Relaxed point defects in SiN2 (Pa-3)

Each is one defect in a periodic cell, named by the atoms that it adds and removes. Nearby atoms may have rearranged, and its site needn't be the most stable one. Unless it was free, the lattice is the bulk crystal's, which may come from another functional.

S in place of one N atom (N71SSi36, charge +1), loosely relaxed in r2SCAN:
108
Lattice="0 -4.4401 -8.8802 -8.8802 0 4.4401 -4.4401 8.8802 0" pbc="T T T"
N -2.658 -2.648 -7.091
N -4.019 -0.424 -7.091
N -4.024 4.008 -7.078
Si -4.43 -2.222 -6.682
Si -2.24 0.011 -6.665
Si -4.454 2.212 -6.659
Si -6.669 4.428 -6.659
N -6.223 -1.783 -6.289
N -4.866 -4.015 -6.238
N -1.848 -1.783 -6.227
N -4.869 0.423 -6.24
N -6.24 2.643 -6.236
N -4.884 4.856 -6.227
N -7.079 -4.023 -4.871
N -8.463 -1.789 -4.886
N -4.01 -1.792 -4.873
N -7.085 0.434 -4.872
N -2.648 0.424 -4.862
N -8.455 2.643 -4.866
N -4.014 2.642 -4.867
N -7.087 4.866 -4.862
Si -6.617 -2.173 -4.607
Si -11.099 2.211 -4.453
Si -2.234 -2.221 -4.424
Si -8.883 0.003 -4.446
Si -4.434 0.008 -4.444
Si -6.659 2.224 -4.446
Si -2.221 2.202 -4.42
Si -8.876 4.435 -4.444
Si -4.444 4.435 -4.434
N -9.31 -2.638 -4.024
N -4.86 -2.64 -4.027
N -10.678 -0.426 -4.017
N -6.225 -0.416 -4.033
N -1.798 -0.429 -4.014
N -9.303 1.792 -4.013
N -4.865 1.796 -4.015
N -10.667 3.995 -4.024
N -6.236 4.014 -4.013
N -4.872 6.233 -4.005
S -7.076 -2.641 -2.64
N -8.469 -0.422 -2.64
N -4.012 -0.42 -2.645
N -11.53 1.781 -2.648
N -7.081 1.798 -2.648
N -2.646 1.793 -2.644
N -8.446 4.007 -2.645
N -4.014 4.016 -2.645
N -7.08 6.234 -2.641
Si -9.047 -2.178 -2.175
Si -6.649 0.046 -2.212
Si -2.218 0.002 -2.217
Si -8.865 2.204 -2.221
Si -4.436 2.224 -2.222
Si -11.054 4.271 -2.176
Si -6.654 4.435 -2.218
Si -8.832 6.668 -2.208
Si -4.444 6.66 -2.214
N -9.312 0.43 -1.791
N -4.856 0.437 -1.798
N -10.666 2.591 -1.783
N -6.233 2.645 -1.795
N -1.797 2.643 -1.799
N -9.295 4.845 -1.785
N -4.864 4.865 -1.795
N -6.233 7.087 -1.792
N -6.152 -1.714 -1.712
N -8.474 -1.789 -0.416
N -7.086 0.425 -0.421
N -2.645 0.426 -0.425
N -8.456 2.64 -0.428
N -4.017 2.646 -0.43
N -11.519 4.848 -0.417
N -7.083 4.866 -0.428
N -2.647 4.864 -0.428
N -8.442 7.083 -0.416
N -4.014 7.085 -0.424
Si -8.885 0.004 0.009
Si -4.436 0.003 0.001
Si -6.66 2.22 -0.005
Si -2.228 2.222 -0.016
Si -8.87 4.434 0.007
Si -4.443 4.439 -0.004
Si -11.092 6.664 0.05
Si -6.656 6.66 0.003
Si -4.444 8.877 -0.003
N -6.236 -0.42 0.435
N -9.303 1.791 0.426
N -4.865 1.794 0.419
N -10.669 4.003 0.436
N -6.235 4.016 0.419
N -9.297 6.234 0.429
N -4.864 6.235 0.426
N -6.234 8.457 0.427
N -8.455 -0.425 1.797
N -7.087 1.793 1.779
N -8.452 4.016 1.795
N -11.527 6.23 1.8
N -7.086 6.237 1.793
N -8.457 8.453 1.794
Si -6.658 -0.008 2.214
Si -8.889 2.221 2.211
Si -11.099 4.433 2.223
Si -6.662 4.46 2.2
Si -8.878 6.658 2.222
N -9.303 0.426 2.646
N -9.304 4.865 2.643
N -10.674 7.08 2.643

S in place of one N atom (N71SSi36, charge -1), loosely relaxed in r2SCAN:
108
Lattice="0 -4.4401 -8.8802 -8.8802 0 4.4401 -4.4401 8.8802 0" pbc="T T T"
N -2.669 -2.652 -7.084
N -4.021 -0.426 -7.082
N -4.076 3.926 -7.061
Si -4.434 -2.228 -6.668
Si -2.236 0.006 -6.658
Si -6.673 4.419 -6.652
Si -4.467 2.2 -6.647
N -6.234 -1.783 -6.275
N -4.858 -4.015 -6.225
N -1.851 -1.792 -6.222
N -4.871 0.417 -6.23
N -6.248 2.626 -6.214
N -4.907 4.818 -6.221
N -7.071 -4.073 -4.939
N -8.5 -1.79 -4.895
N -4.01 -1.795 -4.862
N -7.085 0.425 -4.858
N -2.65 0.423 -4.859
N -8.455 2.637 -4.856
N -4.017 2.636 -4.859
N -7.093 4.861 -4.851
Si -6.625 -2.19 -4.581
Si -11.101 2.208 -4.456
Si -8.87 -4.425 -4.416
Si -2.241 -2.225 -4.409
Si -8.881 -0.009 -4.431
Si -4.439 0.001 -4.425
Si -6.663 2.211 -4.425
Si -2.224 2.207 -4.42
Si -8.885 4.439 -4.431
Si -4.441 4.438 -4.439
N -9.392 -2.628 -4.063
N -10.671 3.973 -4.051
N -4.868 -2.639 -4.016
N -10.687 -0.424 -4.012
N -6.222 -0.429 -4.024
N -1.798 -0.428 -4.011
N -9.303 1.785 -4.007
N -4.867 1.795 -4.008
N -6.24 4.011 -4.002
N -4.873 6.234 -4.005
S -7.245 -2.805 -2.794
N -8.469 -0.43 -2.631
N -3.992 -0.387 -2.636
N -11.533 1.77 -2.645
N -7.078 1.779 -2.631
N -2.644 1.804 -2.65
N -8.453 4.006 -2.635
N -4.019 4.017 -2.644
N -7.099 6.24 -2.628
Si -9.035 -2.187 -2.183
Si -4.476 -2.17 -2.157
Si -6.605 -0.039 -2.161
Si -2.219 0.002 -2.208
Si -8.86 2.199 -2.215
Si -4.433 2.231 -2.22
Si -11.072 4.285 -2.177
Si -6.668 4.441 -2.212
Si -4.44 6.661 -2.22
N -9.312 0.43 -1.787
N -4.811 0.504 -1.794
N -10.671 2.59 -1.785
N -6.237 2.647 -1.788
N -1.807 2.657 -1.806
N -9.308 4.841 -1.775
N -4.869 4.865 -1.794
N -6.233 7.085 -1.788
N -5.977 -1.541 -1.531
N -8.48 -1.786 -0.422
N -7.085 0.444 -0.384
N -2.65 0.422 -0.418
N -8.46 2.642 -0.421
N -4.02 2.658 -0.421
N -11.52 4.848 -0.421
N -7.081 4.861 -0.42
N -2.651 4.867 -0.426
N -8.376 7.076 -0.365
N -4.017 7.075 -0.423
Si -8.881 -0.003 0.011
Si -4.45 -0.017 -0.009
Si -6.661 2.218 0.003
Si -2.242 2.221 -0.023
Si -8.876 4.442 0.008
Si -4.445 4.44 0
Si -11.05 6.706 -0.032
Si -6.647 6.66 0.017
N -9.308 1.793 0.43
N -4.865 1.802 0.429
N -10.672 4.005 0.438
N -6.235 4.011 0.428
N -4.866 6.221 0.427
N -6.231 8.458 0.436
N -6.24 -0.377 0.503
N -9.266 6.233 0.454
N -8.466 -0.428 1.796
N -7.096 1.801 1.787
N -8.456 4.014 1.8
N -11.52 6.227 1.779
N -7.084 6.222 1.813
N -8.452 8.451 1.808
Si -6.66 -0.015 2.219
Si -8.896 2.222 2.218
Si -11.1 4.444 2.213
Si -6.668 4.452 2.217
Si -8.879 6.652 2.227
N -9.311 0.425 2.647
N -10.671 7.065 2.637
N -9.305 4.861 2.652

S in place of one N atom (N71SSi36, atomic moments summing to 0.6 μB), loosely relaxed in r2SCAN:
108
Lattice="0 -4.4401 -8.8802 -8.8802 0 4.4401 -4.4401 8.8802 0" pbc="T T T"
N -2.66 -2.648 -7.09
N -4.017 -0.423 -7.091
N -4.045 3.97 -7.074
Si -4.429 -2.222 -6.676
Si -2.234 0.011 -6.664
Si -4.456 2.21 -6.657
Si -6.666 4.426 -6.658
N -6.226 -1.781 -6.287
N -4.859 -4.013 -6.234
N -1.846 -1.785 -6.227
N -4.866 0.423 -6.239
N -6.241 2.637 -6.229
N -4.891 4.841 -6.228
N -7.072 -4.045 -4.909
N -8.477 -1.788 -4.893
N -4.005 -1.791 -4.871
N -7.081 0.432 -4.869
N -2.646 0.426 -4.863
N -8.451 2.643 -4.864
N -4.012 2.641 -4.865
N -7.086 4.865 -4.86
Si -6.618 -2.18 -4.596
Si -11.097 2.212 -4.457
Si -8.874 -4.434 -4.435
Si -2.235 -2.221 -4.419
Si -8.878 0 -4.441
Si -4.434 0.006 -4.438
Si -6.658 2.219 -4.438
Si -2.22 2.207 -4.423
Si -8.877 4.439 -4.439
Si -4.439 4.438 -4.439
N -9.348 -2.632 -4.046
N -4.859 -2.637 -4.026
N -10.679 -0.423 -4.017
N -6.219 -0.419 -4.033
N -1.796 -0.426 -4.016
N -9.3 1.792 -4.014
N -4.862 1.796 -4.013
N -10.667 3.987 -4.04
N -6.235 4.014 -4.011
N -4.871 6.236 -4.008
S -7.161 -2.723 -2.723
N -8.467 -0.422 -2.638
N -3.999 -0.404 -2.641
N -11.529 1.778 -2.65
N -7.075 1.788 -2.642
N -2.643 1.799 -2.648
N -8.446 4.008 -2.642
N -4.014 4.017 -2.647
N -7.088 6.239 -2.636
Si -9.036 -2.181 -2.183
Si -4.432 -2.193 -2.188
Si -6.627 0.004 -2.193
Si -2.215 0.003 -2.217
Si -8.859 2.204 -2.221
Si -4.432 2.227 -2.223
Si -11.06 4.28 -2.18
Si -6.659 4.439 -2.218
Si -4.439 6.662 -2.221
N -9.31 0.434 -1.792
N -4.832 0.466 -1.795
N -10.665 2.592 -1.787
N -6.231 2.647 -1.795
N -1.799 2.651 -1.804
N -9.298 4.844 -1.782
N -4.864 4.866 -1.797
N -6.231 7.088 -1.793
N -6.072 -1.636 -1.634
N -8.475 -1.785 -0.421
N -7.081 0.437 -0.408
N -2.643 0.426 -0.424
N -8.455 2.643 -0.426
N -4.014 2.653 -0.429
N -11.516 4.849 -0.42
N -7.08 4.866 -0.427
N -2.645 4.867 -0.43
N -8.412 7.085 -0.395
N -4.013 7.081 -0.427
Si -8.88 0.003 0.007
Si -4.432 0.002 0.001
Si -6.658 2.221 -0.005
Si -2.229 2.224 -0.021
Si -8.871 4.44 0.005
Si -4.44 4.442 -0.005
Si -11.071 6.684 0.004
Si -6.65 6.663 0.006
N -9.303 1.794 0.426
N -4.861 1.801 0.422
N -10.668 4.005 0.436
N -6.231 4.016 0.42
N -9.281 6.236 0.439
N -4.863 6.23 0.423
N -6.229 8.459 0.428
N -6.231 -0.398 0.46
N -8.457 -0.425 1.793
N -7.088 1.798 1.778
N -8.451 4.017 1.794
N -11.52 6.231 1.785
N -7.082 6.233 1.798
N -8.45 8.455 1.799
Si -6.655 -0.009 2.213
Si -8.889 2.223 2.212
Si -11.097 4.441 2.215
Si -6.661 4.458 2.205
Si -8.875 6.657 2.222
N -9.303 0.427 2.643
N -9.302 4.865 2.644
N -10.669 7.075 2.636

Cr in place of one Si atom (CrN72Si35, charge +2, atomic moments summing to 1.8 μB), loosely relaxed in r2SCAN:
108
Lattice="0 -4.4401 -8.8802 -8.8802 0 4.4401 -4.4401 8.8802 0" pbc="T T T"
N -2.638 -2.647 -7.082
N -4.014 -0.429 -7.086
N -4.008 4.007 -7.026
Si -4.44 -2.221 -6.662
Si -2.217 -0.002 -6.663
Si -4.437 2.209 -6.653
Si -6.664 4.437 -6.654
N -4.858 -4.02 -6.239
N -6.234 -1.796 -6.24
N -1.797 -1.797 -6.24
N -4.861 0.418 -6.238
N -6.234 2.637 -6.242
N -4.86 4.861 -6.216
N -7.021 -4.004 -4.871
N -8.458 -1.78 -4.864
N -4.013 -1.798 -4.867
N -7.078 0.423 -4.864
N -2.643 0.423 -4.865
N -8.451 2.64 -4.867
N -4.015 2.636 -4.862
N -7.08 4.859 -4.862
Si -6.649 -2.216 -4.441
Si -2.218 -2.221 -4.441
Si -8.877 0.005 -4.44
Si -4.437 -0.002 -4.444
Si -11.088 2.212 -4.441
Si -6.656 2.218 -4.439
Si -8.871 4.437 -4.439
Si -4.437 4.434 -4.435
N -9.301 -2.586 -4.007
N -4.853 -2.641 -4.013
N -10.674 -0.424 -4.02
N -6.235 -0.422 -4.018
N -1.797 -0.427 -4.026
N -9.297 1.796 -4.015
N -4.862 1.791 -4.014
N -10.656 4.017 -4.022
N -6.236 4.012 -4.016
N -4.86 6.235 -4.016
N -7.078 -2.642 -2.64
N -8.451 -0.419 -2.64
N -4.019 -0.425 -2.645
N -11.518 1.797 -2.642
N -7.081 1.798 -2.643
N -2.644 1.795 -2.644
N -8.449 4.017 -2.642
N -4.015 4.01 -2.646
N -7.08 6.235 -2.645
Si -8.877 -2.215 -2.211
Si -6.658 0.001 -2.221
Si -2.229 -0.001 -2.229
Si -8.876 2.219 -2.219
Si -4.44 2.218 -2.224
Si -11.088 4.436 -2.214
Si -6.657 4.436 -2.22
Si -8.878 6.658 -2.221
Si -4.438 6.65 -2.231
N -6.235 -1.798 -1.797
N -9.3 0.427 -1.796
N -4.867 0.421 -1.8
N -10.672 2.641 -1.798
N -6.234 2.64 -1.799
N -1.798 2.639 -1.801
N -9.296 4.862 -1.797
N -4.864 4.855 -1.801
N -6.237 7.08 -1.802
N -8.455 -1.798 -0.427
N -7.079 0.424 -0.426
N -2.661 0.421 -0.422
N -8.453 2.646 -0.429
N -4.018 2.64 -0.427
N -11.518 4.863 -0.417
N -7.081 4.859 -0.424
N -2.641 4.861 -0.422
N -4.011 7.021 -0.436
N -8.462 7.077 -0.43
Si -8.878 0.002 -0.006
Si -4.445 -0.001 -0.004
Si -11.098 2.218 -0.001
Si -6.659 2.22 -0.003
Si -2.228 2.225 -0.002
Si -8.878 4.438 0.001
Si -4.438 4.431 -0.002
Si -11.098 6.657 -0.001
Si -6.666 6.652 -0.001
Cr -4.44 8.878 -0.002
N -6.236 -0.423 0.419
N -9.3 1.801 0.419
N -4.864 1.796 0.424
N -10.672 4.014 0.422
N -6.236 4.013 0.422
N -9.302 6.234 0.424
N -4.858 6.214 0.422
N -6.295 8.44 0.428
N -8.456 -0.424 1.775
N -7.082 1.799 1.8
N -8.454 4.018 1.796
N -11.519 6.233 1.796
N -7.082 6.231 1.797
N -8.458 8.455 1.796
Si -6.652 -0.001 2.212
Si -8.879 2.227 2.21
Si -11.098 4.438 2.22
Si -6.658 4.438 2.219
Si -8.876 6.656 2.22
N -9.306 0.43 2.584
N -9.301 4.865 2.644
N -10.678 7.082 2.639

Cr in place of one Si atom (CrN72Si35, atomic moments summing to 1.8 μB), loosely relaxed in r2SCAN:
108
Lattice="0 -4.4401 -8.8802 -8.8802 0 4.4401 -4.4401 8.8802 0" pbc="T T T"
N -2.641 -2.648 -7.083
N -4.012 -0.431 -7.085
N -3.999 4 -7.023
Si -4.439 -2.223 -6.661
Si -2.218 -0.003 -6.662
Si -4.435 2.208 -6.652
Si -6.665 4.436 -6.654
N -4.86 -4.017 -6.237
N -6.233 -1.793 -6.239
N -1.795 -1.796 -6.233
N -4.863 0.418 -6.235
N -6.232 2.641 -6.237
N -4.862 4.858 -6.216
N -7.021 -4.003 -4.878
N -8.457 -1.778 -4.867
N -4.011 -1.797 -4.867
N -7.081 0.427 -4.867
N -2.644 0.424 -4.868
N -8.448 2.644 -4.869
N -4.013 2.639 -4.86
N -7.082 4.863 -4.862
Si -6.65 -2.215 -4.44
Si -2.218 -2.221 -4.441
Si -8.876 0.004 -4.444
Si -4.437 -0.002 -4.441
Si -11.089 2.21 -4.444
Si -6.655 2.217 -4.44
Si -8.872 4.438 -4.439
Si -4.438 4.437 -4.433
N -9.314 -2.585 -4.002
N -4.857 -2.644 -4.013
N -10.673 -0.425 -4.016
N -6.231 -0.425 -4.016
N -1.794 -0.429 -4.022
N -9.297 1.795 -4.016
N -4.862 1.791 -4.012
N -10.654 4.013 -4.019
N -6.233 4.011 -4.013
N -4.863 6.234 -4.014
N -7.083 -2.647 -2.646
N -8.45 -0.422 -2.645
N -4.016 -0.427 -2.646
N -11.519 1.795 -2.647
N -7.082 1.793 -2.646
N -2.646 1.795 -2.647
N -8.448 4.013 -2.644
N -4.013 4.011 -2.644
N -7.082 6.233 -2.646
Si -8.878 -2.215 -2.215
Si -6.658 -0.001 -2.222
Si -2.225 -0.003 -2.229
Si -8.876 2.219 -2.221
Si -4.439 2.217 -2.221
Si -11.091 4.439 -2.213
Si -6.658 4.437 -2.22
Si -8.878 6.658 -2.221
Si -4.437 6.652 -2.228
N -6.233 -1.797 -1.797
N -9.302 0.425 -1.799
N -4.868 0.423 -1.798
N -10.669 2.642 -1.795
N -6.233 2.643 -1.797
N -1.796 2.641 -1.796
N -9.299 4.863 -1.796
N -4.866 4.859 -1.797
N -6.232 7.083 -1.797
N -8.453 -1.798 -0.428
N -7.082 0.426 -0.429
N -2.661 0.423 -0.423
N -8.453 2.646 -0.431
N -4.018 2.642 -0.426
N -11.521 4.865 -0.421
N -7.084 4.861 -0.426
N -2.642 4.861 -0.426
N -4.001 7.021 -0.44
N -8.458 7.08 -0.43
Si -8.877 -0.001 -0.01
Si -4.444 -0.002 -0.004
Si -11.098 2.218 -0.001
Si -6.66 2.22 -0.003
Si -2.227 2.225 0.001
Si -8.879 4.439 -0.002
Si -4.44 4.432 0.001
Si -11.098 6.657 -0.002
Si -6.666 6.651 -0.002
N -6.233 -0.427 0.42
N -9.302 1.797 0.417
N -4.867 1.793 0.426
N -10.672 4.012 0.426
N -6.235 4.009 0.425
N -9.304 6.233 0.424
N -4.859 6.214 0.425
N -6.294 8.44 0.436
N -8.454 -0.422 1.774
N -7.084 1.795 1.795
N -8.453 4.018 1.792
N -11.52 6.233 1.791
N -7.082 6.229 1.796
N -8.455 8.453 1.795
Si -6.651 0 2.211
Si -8.88 2.228 2.21
Si -11.097 4.439 2.22
Si -6.658 4.438 2.219
Si -8.876 6.659 2.218
N -9.317 0.436 2.581
N -9.303 4.867 2.642
N -10.674 7.084 2.641
Cr -13.318 8.878 4.439

Cr in place of one Si atom (CrN72Si35, charge -2, atomic moments summing to 1.7 μB), loosely relaxed in r2SCAN:
108
Lattice="0 -4.4401 -8.8802 -8.8802 0 4.4401 -4.4401 8.8802 0" pbc="T T T"
N -2.646 -2.65 -7.077
N -4.011 -0.435 -7.08
N -3.985 3.971 -6.988
Si -4.437 -2.227 -6.659
Si -2.217 -0.005 -6.667
Si -4.433 2.23 -6.67
Si -6.647 4.427 -6.679
N -4.86 -4.016 -6.24
N -6.227 -1.782 -6.247
N -1.8 -1.796 -6.227
N -4.86 0.417 -6.231
N -6.234 2.632 -6.228
N -4.864 4.852 -6.19
N -6.985 -3.969 -4.908
N -4.008 -1.796 -4.862
N -8.45 -1.742 -4.876
N -7.072 0.432 -4.864
N -2.645 0.424 -4.872
N -8.45 2.641 -4.866
N -4.014 2.633 -4.85
N -7.085 4.86 -4.861
Si -6.669 -2.235 -4.452
Si -11.124 2.229 -4.453
Si -2.212 -2.222 -4.439
Si -8.875 -0.001 -4.444
Si -4.436 -0.004 -4.44
Si -6.655 2.216 -4.442
Si -8.878 4.44 -4.442
Si -4.44 4.442 -4.436
N -9.335 -2.574 -3.983
N -4.852 -2.64 -4.006
N -10.674 -0.424 -4.017
N -6.229 -0.427 -4.015
N -1.797 -0.431 -4.028
N -9.303 1.792 -4.017
N -4.862 1.787 -4.002
N -10.64 4.017 -4.024
N -6.237 4.009 -4.008
N -4.86 6.239 -4.007
N -7.086 -2.651 -2.65
N -8.444 -0.419 -2.642
N -4.01 -0.425 -2.646
N -11.516 1.789 -2.647
N -7.083 1.794 -2.646
N -2.65 1.8 -2.646
N -8.447 4.014 -2.642
N -4.017 4.012 -2.646
N -7.08 6.236 -2.643
Si -8.888 -2.24 -2.245
Si -6.658 -0.005 -2.224
Si -2.194 0.007 -2.213
Si -8.881 2.219 -2.226
Si -4.434 2.218 -2.216
Si -11.121 4.429 -2.23
Si -6.657 4.442 -2.219
Si -8.878 6.659 -2.221
Si -4.429 6.677 -2.198
N -6.236 -1.8 -1.8
N -9.298 0.426 -1.796
N -4.868 0.423 -1.801
N -10.665 2.636 -1.796
N -6.233 2.643 -1.796
N -1.799 2.648 -1.795
N -9.305 4.862 -1.796
N -4.871 4.855 -1.799
N -6.229 7.087 -1.792
N -3.98 7.009 -0.461
N -8.455 -1.802 -0.438
N -7.078 0.427 -0.434
N -2.675 0.418 -0.418
N -4.013 2.643 -0.425
N -8.453 2.651 -0.441
N -11.519 4.868 -0.416
N -7.087 4.863 -0.428
N -2.641 4.86 -0.426
N -8.464 7.076 -0.436
Si -8.876 -0.005 -0.005
Si -4.437 -0.003 -0.001
Si -11.097 2.218 -0.001
Si -6.661 2.22 0
Si -2.192 2.207 0.011
Si -8.879 4.442 -0.002
Si -4.44 4.437 0.002
Si -11.104 6.659 -0.003
Si -6.646 6.67 0.01
N -6.23 -0.424 0.418
N -9.301 1.804 0.407
N -4.866 1.796 0.424
N -10.67 4.012 0.428
N -6.243 4.004 0.421
N -9.308 6.233 0.42
N -4.865 6.177 0.433
N -6.33 8.405 0.465
N -8.452 -0.416 1.748
N -7.081 1.805 1.786
N -8.455 4.018 1.788
N -11.516 6.233 1.785
N -7.088 6.22 1.806
N -8.458 8.453 1.798
Si -6.669 0.009 2.235
Si -8.883 2.205 2.227
Si -11.098 4.44 2.224
Si -6.658 4.439 2.218
Si -8.878 6.662 2.217
N -9.331 0.465 2.547
N -9.304 4.87 2.638
N -10.669 7.086 2.635
Cr -13.318 8.877 4.439

Cr in place of one Si atom (CrN72Si35, charge -4, atomic moments summing to 1.9 μB), loosely relaxed in r2SCAN:
108
Lattice="0 -4.4401 -8.8802 -8.8802 0 4.4401 -4.4401 8.8802 0" pbc="T T T"
N -4.003 -0.432 -7.089
N -2.694 -2.645 -7.035
N -3.992 3.967 -6.982
Si -4.447 -2.224 -6.662
Si -2.212 -0.028 -6.65
Si -4.422 2.212 -6.657
Si -6.672 4.427 -6.651
N -6.196 -1.775 -6.295
N -4.878 -4.026 -6.246
N -1.832 -1.806 -6.186
N -4.849 0.418 -6.235
N -6.223 2.622 -6.24
N -4.86 4.823 -6.156
N -8.298 -1.63 -5.03
N -7.023 -3.999 -4.907
N -4.054 -1.801 -4.881
N -2.636 0.409 -4.853
N -7.044 0.463 -4.872
N -8.451 2.623 -4.876
N -7.091 4.8 -4.921
N -4 2.625 -4.843
Si -6.706 -2.215 -4.489
Si -8.843 -0.053 -4.474
Si -2.267 -2.271 -4.364
Si -4.427 -0.019 -4.43
Si -11.079 2.197 -4.439
Si -6.648 2.21 -4.45
Si -2.208 2.203 -4.424
Si -8.881 4.443 -4.432
Si -4.446 4.436 -4.418
N -4.945 -2.639 -4.063
N -10.654 -0.452 -4.014
N -6.219 -0.411 -4.023
N -1.79 -0.448 -4.003
N -9.293 1.759 -4.03
N -4.849 1.779 -4
N -10.653 4.009 -4.026
N -6.245 3.977 -4.037
N -4.872 6.233 -3.982
N -9.484 -2.744 -3.825
N -7.31 6.007 -2.863
N -7.105 -2.659 -2.655
N -7.079 1.78 -2.652
N -8.447 -0.446 -2.648
N -3.992 -0.44 -2.646
N -11.504 1.763 -2.631
N -2.636 1.79 -2.631
N -8.506 3.933 -2.649
N -4.02 4.012 -2.64
Si -6.706 4.5 -2.269
Si -8.824 6.609 -2.279
Si -8.913 -2.263 -2.226
Si -6.649 -0.024 -2.232
Si -2.139 -0.049 -2.162
Si -8.884 2.197 -2.228
Si -4.429 2.209 -2.216
Si -11.118 4.424 -2.231
Si -4.48 6.713 -2.149
N -6.237 -1.817 -1.81
N -9.295 0.406 -1.799
N -4.859 0.409 -1.807
N -10.666 2.615 -1.782
N -6.234 2.643 -1.81
N -1.789 2.649 -1.784
N -9.332 4.817 -1.806
N -4.88 4.861 -1.799
N -5.981 7.329 -1.553
N -8.449 2.642 -0.451
N -7.077 4.883 -0.454
N -8.458 7.074 -0.465
N -8.464 -1.81 -0.418
N -7.078 0.419 -0.445
N -2.681 0.428 -0.378
N -4.012 2.641 -0.43
N -2.621 4.836 -0.424
N -11.525 4.858 -0.414
N -3.887 6.97 -0.407
Si -6.607 6.72 -0.06
Si -8.878 -0.013 0.007
Si -4.437 -0.015 -0.016
Si -6.653 2.226 -0.023
Si -2.193 2.191 0.037
Si -4.436 4.438 -0.009
Si -8.871 4.45 -0.027
Si -11.104 6.652 -0.009
Cr -4.479 8.866 0.003
N -6.23 -0.43 0.408
N -9.293 1.805 0.408
N -4.868 1.791 0.411
N -10.671 4.008 0.426
N -6.235 4.019 0.397
N -9.303 6.234 0.397
N -4.81 6.199 0.446
N -6.361 8.441 0.539
N -8.448 4.049 1.734
N -8.425 -0.374 1.771
N -7.054 1.817 1.751
N -11.524 6.233 1.786
N -7.072 6.22 1.78
N -8.479 8.443 1.791
Si -6.661 0.01 2.224
Si -8.839 2.256 2.238
Si -11.097 4.437 2.222
Si -6.65 4.448 2.199
Si -8.873 6.658 2.199
N -9.27 0.552 2.551
N -9.296 4.876 2.608
N -10.663 7.078 2.63

Cr in place of one Si atom (CrN72Si35, charge -3, atomic moments summing to 2.6 μB), loosely relaxed in r2SCAN:
108
Lattice="0 -4.4401 -8.8802 -8.8802 0 4.4401 -4.4401 8.8802 0" pbc="T T T"
N -2.64 -2.663 -7.061
N -4.006 -0.43 -7.073
N -3.985 3.975 -6.996
Si -4.434 -2.228 -6.656
Si -2.221 -0.007 -6.66
Si -6.663 4.42 -6.65
Si -4.437 2.218 -6.646
N -6.226 -1.801 -6.252
N -4.857 -4.018 -6.237
N -1.802 -1.81 -6.211
N -4.853 0.423 -6.224
N -6.242 2.636 -6.212
N -4.861 4.85 -6.203
N -6.999 -3.987 -4.905
N -8.462 -1.78 -4.871
N -4.008 -1.801 -4.857
N -7.077 0.374 -4.938
N -2.648 0.421 -4.861
N -8.487 2.636 -4.89
N -4.021 2.633 -4.843
N -7.081 4.852 -4.848
Si -6.659 -2.233 -4.455
Si -11.111 2.216 -4.46
Si -2.217 -2.23 -4.425
Si -8.867 0.01 -4.432
Si -4.445 0.004 -4.431
Si -6.704 2.167 -4.373
Si -2.218 2.218 -4.441
Si -8.868 4.425 -4.431
Si -4.444 4.431 -4.424
N -6.236 -0.455 -4.054
N -9.376 1.794 -4.07
N -4.853 -2.651 -4.007
N -9.34 -2.573 -3.993
N -10.672 -0.421 -4.013
N -1.797 -0.43 -4.016
N -4.873 1.79 -3.988
N -10.649 4.016 -4.023
N -6.234 3.996 -3.996
N -4.861 6.24 -4.011
N -7.312 1.567 -2.873
N -7.084 -2.658 -2.652
N -8.501 -0.499 -2.639
N -4.023 -0.419 -2.643
N -11.521 1.79 -2.643
N -2.659 1.808 -2.643
N -8.432 4.004 -2.642
N -3.99 4.05 -2.643
N -7.076 6.23 -2.632
Si -6.709 0.062 -2.275
Si -8.815 2.171 -2.273
Si -8.894 -2.236 -2.225
Si -2.219 0.014 -2.22
Si -4.502 2.266 -2.17
Si -11.096 4.424 -2.223
Si -6.606 4.376 -2.17
Si -8.877 6.659 -2.221
Si -4.421 6.672 -2.217
N -6.239 -1.792 -1.81
N -9.325 0.386 -1.799
N -4.884 0.433 -1.8
N -10.657 2.63 -1.799
N -1.794 2.647 -1.799
N -9.293 4.856 -1.8
N -4.814 4.935 -1.804
N -6.231 7.096 -1.791
N -6.006 2.87 -1.568
N -8.443 2.646 -0.455
N -8.453 -1.803 -0.433
N -7.081 0.44 -0.449
N -2.667 0.421 -0.419
N -3.94 2.642 -0.372
N -11.518 4.865 -0.426
N -7.079 4.891 -0.39
N -2.642 4.858 -0.428
N -3.976 7.011 -0.449
N -8.462 7.087 -0.435
Si -6.612 2.268 -0.069
Si -8.871 0.004 -0.018
Si -4.448 0.012 -0.011
Si -2.205 2.221 0.019
Si -8.871 4.433 -0.012
Si -4.448 4.426 -0.011
Si -11.098 6.665 -0.018
Si -6.656 6.669 0.012
N -6.235 -0.416 0.405
N -9.295 1.803 0.401
N -4.829 1.8 0.448
N -10.667 4.014 0.42
N -9.306 6.237 0.415
N -4.853 6.216 0.429
N -6.238 4.062 0.493
N -6.318 8.423 0.463
N -8.455 -0.414 1.761
N -7.074 1.798 1.77
N -8.463 4.013 1.781
N -11.513 6.247 1.769
N -7.089 6.235 1.809
N -8.458 8.454 1.794
Si -6.653 0.015 2.208
Si -8.879 2.217 2.203
Si -11.096 4.443 2.219
Si -6.657 4.437 2.218
Si -8.881 6.664 2.214
N -9.33 0.461 2.553
N -9.31 4.866 2.63
N -10.675 7.099 2.619
Cr -8.879 -0.001 4.438
